Relaxed structures: In0.5Al0.125Ga0.375As0.6875P0.3125/In0.875Ga0.125P on In0.375Ga0.625As(001)

Each layer is strained to the substrate's lattice, and an alloy is one quasirandom cell.

Bulk In0.5Al0.125Ga0.375As0.6875P0.3125, strained in its (001) plane (2 Al, 11 As, 6 Ga, 8 In and 5 P atoms), relaxed in r2SCAN+rVV10:
32
Lattice="8.2222 0 0 0 8.2222 0 0 0 11.5802" pbc="T T T"
In 0.042 0.036 0.683
In 4.076 0.038 0.696
In 0.085 4.075 0.703
Al 4.022 4.071 0.727
As 6.067 4.12 2.081
P 2.156 4.002 2.209
As 6.178 8.209 2.214
As 2.051 0.1 2.328
Ga 2.051 2.132 3.681
In 6.18 2.092 3.718
In 2.087 6.089 3.707
In 6.131 6.127 3.759
P 0.126 2.171 5.075
As 3.996 2.059 5.178
P 0.014 6.063 5.183
P 4.089 6.167 5.286
In 0.08 0.034 6.519
Al 0.042 4.087 6.478
Ga 4.072 4.128 6.537
Ga 4.028 8.208 6.565
As 6.177 4.016 7.81
As 6.068 0.09 7.921
As 2.048 4.119 7.929
P 2.156 8.214 8.025
Ga 2.093 2.039 9.296
Ga 6.122 2.096 9.322
Ga 2.092 6.182 9.318
In 6.133 6.124 9.362
As 0.006 2.057 10.621
As 4.094 2.163 10.746
As 0.123 6.167 10.741
As 3.984 6.059 10.865

A superlattice of the two layers (3 Al, 15 As, 10 Ga, 35 In and 33 P atoms), relaxed in r2SCAN:
96
Lattice="8.2222 0 0 0 8.2222 0 0 0 34.8946" pbc="T T T"
In 0.031 0.01 0.668
In 4.079 0.022 0.75
In 0.058 4.098 0.774
Al 4.037 4.085 0.765
As 6.054 4.119 2.148
P 2.158 4.024 2.232
As 6.193 8.21 2.24
As 2.028 0.084 2.336
Ga 2.048 2.132 3.679
In 2.084 6.092 3.737
In 6.184 2.083 3.75
In 6.131 6.135 3.792
P 0.134 2.168 5.09
As 3.988 2.052 5.185
P 0.014 6.064 5.207
P 4.087 6.17 5.306
In 0.08 0.036 6.533
Al 0.043 4.084 6.487
Ga 4.07 4.123 6.543
Ga 4.024 8.209 6.577
As 6.178 4.013 7.813
As 6.066 0.09 7.925
As 2.046 4.116 7.933
P 2.156 8.213 8.03
Ga 2.092 2.035 9.293
Ga 6.126 2.093 9.32
Ga 2.09 6.182 9.313
In 6.135 6.124 9.362
As 0.01 2.04 10.616
As 4.093 2.166 10.731
As 0.126 6.181 10.739
As 3.981 6.054 10.854
In 4.078 0.039 12.246
In 0.095 4.072 12.245
In 0.049 0.037 12.285
Al 4.016 4.066 12.291
As 6.08 4.118 13.606
P 2.146 3.995 13.766
As 6.157 8.204 13.782
As 2.085 0.107 13.908
Ga 2.062 2.143 15.261
In 6.179 2.11 15.252
In 2.098 6.079 15.26
In 6.127 6.099 15.3
P 0.111 2.099 16.608
As 4.024 2.172 16.743
P 0.014 6.137 16.694
P 4.099 6.043 16.831
In 0.041 0.027 18.096
In 0.028 4.093 18.174
Ga 4.093 4.129 18.227
In 4.087 8.202 18.181
P 6.083 4.097 19.54
P 6.197 0.02 19.577
P 2.148 4.106 19.602
P 2.039 0.013 19.657
In 6.167 6.162 21.031
In 2.073 2.072 21.136
In 6.156 2.066 21.071
In 2.061 6.158 21.093
P 4.132 6.174 22.541
P 8.207 6.162 22.54
P 4.144 2.053 22.605
P 8.196 2.063 22.583
In 4.142 4.14 24.047
In 8.193 4.133 24.049
In 4.139 8.197 24.057
In 8.192 8.202 24.06
P 2.064 0.001 25.502
P 2.056 4.113 25.477
P 6.168 4.215 25.578
P 6.153 8.119 25.602
In 2.073 2.071 26.967
In 6.152 2.069 26.962
In 2.07 6.155 26.963
Ga 6.155 6.152 26.963
P 8.117 6.18 28.308
P 8.219 2.04 28.409
P 4.214 6.077 28.371
P 4.118 2.151 28.471
Ga 4.138 4.138 29.78
In 8.194 4.139 29.807
In 4.14 8.198 29.812
In 8.184 8.192 29.863
P 2.167 4.142 31.124
P 6.052 4.127 31.195
P 2.075 8.201 31.272
P 6.135 8.208 31.363
In 2.096 2.106 32.658
In 6.114 2.112 32.739
In 2.101 6.123 32.71
In 6.103 6.109 32.788
P 0.018 2.095 34.116
P 0.023 6.126 34.153
P 4.077 2.167 34.258
P 4.064 6.053 34.319
